Orthorhombic CaCu4P2 from first principles

This crystal was derived from CaAg4P2 (Cmmm; itself a constructed crystal) by replacing Ag by Cu.

How was it computed?
The geometry is from r2SCAN (VASP, 520 eV cutoff) under symmetry constraints. Values from PBEsol (VASP) and the machine-learned potential PET-MAD-S 1.6 follow a separate relaxation.

Computing times, on virtual CPUs of a shared Intel Xeon server
Method | k-points | One run
r2SCAN (VASP) | 12×12×11 | not given
PBEsol (VASP) | 12×12×11 | not given
MS2 (GPAW) | 12×12×11 | 13 min on 8 CPUs
MS-PBEl (VASP) | 12×12×11 | not given
PET-MAD-S 1.6 | n/a | under 1 s on 1 CPU
One run is the wall time to compute the 7-atom cell from scratch, at fixed geometry with those k-points, plus any analysis of its bands, orbitals and charges, which differs between methods.

The formation energy's elemental references include orthorhombic P. Optical values are for the mean permittivity over polarisations, from direct transitions, broadened by 0.1 eV or more, and lack excitons, local fields and phonons. They have a k-mesh of their own (18×18×18), which can leave them a few per cent off. Free electrons have Gaussian fillings of 0.2 eV here, and an assumed damping of 0.1 eV. In tests on known metals, the reflectance of orange or red light was typically 5 points off, but up to 30 in coloured ones such as copper and gold. In tests on known crystals, the index and extinction at 193 nm were typically 0.1 off, and at times 0.6.

Where are the atoms?
The crystal is orthorhombic (Cmmm). Its primitive cell in JSON:
{"lattice_angstrom": [[1.9412, -6.6347, 0.0], [1.9412, 6.6347, 0.0], [0.0, 0.0, 3.8947]], "species": ["P", "P", "Ca", "Cu", "Cu", "Cu", "Cu"], "fractional": [[0.5902, 0.4098, 0.5], [0.4098, 0.5902, 0.5], [0.0, 0.0, 0.0], [0.6858, 0.3142, 0.0], [0.3142, 0.6858, 0.0], [0.8143, 0.1857, 0.5], [0.1857, 0.8143, 0.5]]}

What is known of its stability?
At 0 K, PET-MAD-S 1.6 finds no imaginary vibration in a supercell of 56 atoms.

What does the calculation predict?
Formation energy (eV/atom): r2SCAN gives −0.453, PBEsol gives −0.446, PET-MAD-S 1.6 gives −0.457
Volume per atom (Å³): r2SCAN gives 14.33, PBEsol gives 14.00, PET-MAD-S 1.6 gives 14.34
Reflectance at 589 nm (%): r2SCAN gives 50.2, PBEsol gives 51.1
Refractive index at 589 nm: r2SCAN gives 2.56, PBEsol gives 2.68
Extinction coefficient at 193 nm: r2SCAN gives 1.76, PBEsol gives 1.83
Bulk modulus (GPa): PET-MAD-S 1.6 gives 78

It has no band gap in r2SCAN.